Relaxed crystal structures

AlTiSbO6 (P42nm), relaxed in r2SCAN+U:
{"group": "P4_2nm", "cell": {"a": 4.553, "c": 8.938}, "sites": [["Ti", "2a", 0, 0, 0.006], ["Al", "2a", 0, 0, 0.3373], ["Sb", "2a", 0, 0, 0.6707], ["O", "4c", 0.3062, 0.3062, 0.9995], ["O", "4c", 0.2994, 0.2994, 0.3387], ["O", "4c", 0.3088, 0.3088, 0.6745]]}

Pt2TiO6 (Pmn21), relaxed in r2SCAN+U:
{"group": "Pmn2_1", "cell": {"a": 3.093, "b": 13.777, "c": 4.505}, "sites": [["Ti", "2a", 0, 0.9175, 0], ["Pt", "2a", 0, 0.2503, -0.0046], ["Pt", "2a", 0, 0.5831, -0.0021], ["O", "2a", 0, 0.0238, 0.2959], ["O", "2a", 0, 0.81, 0.7104], ["O", "2a", 0, 0.3666, 0.2611], ["O", "2a", 0, 0.1413, 0.7062], ["O", "2a", 0, 0.7, 0.2592], ["O", "2a", 0, 0.4653, 0.7383]]}
